Relaxed crystal structures

Bi3Se4 (R-3m), relaxed in optB86b-vdW:
{"group": "R-3m", "cell": {"a": 4.342, "c": 37.27}, "sites": [["Bi", "3a", 0, 0, 0], ["Bi", "6c", 0, 0, 0.4292], ["Se", "6c", 0, 0, 0.1338], ["Se", "6c", 0, 0, 0.2896]]}

Bi3S4 (R-3m), relaxed in optB86b-vdW:
{"group": "R-3m", "cell": {"a": 4.185, "c": 36.281}, "sites": [["Bi", "3a", 0, 0, 0], ["Bi", "6c", 0, 0, 0.4287], ["S", "6c", 0, 0, 0.1312], ["S", "6c", 0, 0, 0.2905]]}

Sb3Se4 (R-3m), relaxed in optB86b-vdW:
{"group": "R-3m", "cell": {"a": 4.221, "c": 36.831}, "sites": [["Sb", "3a", 0, 0, 0], ["Sb", "6c", 0, 0, 0.4286], ["Se", "6c", 0, 0, 0.1337], ["Se", "6c", 0, 0, 0.2894]]}

In3S4 (R-3m), relaxed in optB86b-vdW:
{"group": "R-3m", "cell": {"a": 3.861, "c": 36.41}, "sites": [["In", "3a", 0, 0, 0], ["In", "6c", 0, 0, 0.4273], ["S", "6c", 0, 0, 0.1273], ["S", "6c", 0, 0, 0.2902]]}
